Relaxed crystal structures

Hf10Sn2Sb6O (C2), no spin, relaxed in r2SCAN:
{"group": "C2", "cell": {"a": 8.931, "b": 15.26, "c": 5.9, "beta": 92.62}, "sites": [["Hf", "2a", 0, 0, 0], ["Hf", "2a", 0, 0.3249, 0], ["Hf", "2b", 0, 0.004, 0.5], ["Hf", "2b", 0, 0.3332, 0.5], ["Hf", "4c", 0.1431, 0.8075, 0.2624], ["Hf", "4c", 0.1491, 0.5233, 0.2202], ["Hf", "4c", 0.2168, 0.1654, 0.2483], ["Sn", "2a", 0, 0.6707, 0], ["Sn", "2b", 0, 0.6595, 0.5], ["Sb", "4c", 0.1117, 0.1656, 0.7482], ["Sb", "4c", 0.191, 0.858, 0.7615], ["Sb", "4c", 0.2192, 0.4765, 0.6985], ["O", "2a", 0, 0.4587, 0]]}

Hf5SnSb3 (P63/mcm), relaxed in r2SCAN:
{"group": "P6_3/mcm", "cell": {"a": 8.754, "c": 5.825}, "sites": [["Hf", "4d", "1/3", "2/3", 0], ["Hf", "6g", 0.2849, 0, 0.25], ["Sn", "2b", 0, 0, 0], ["Sb", "6g", 0.6136, 0, 0.25]]}

Hf5Ge3B (P63/mcm), relaxed in PBEsol:
{"group": "P6_3/mcm", "cell": {"a": 7.961, "c": 5.535}, "sites": [["Hf", "4d", "1/3", "2/3", 0], ["Hf", "6g", 0.2419, 0, 0.25], ["B", "2b", 0, 0, 0], ["Ge", "6g", 0.6024, 0, 0.25]]}
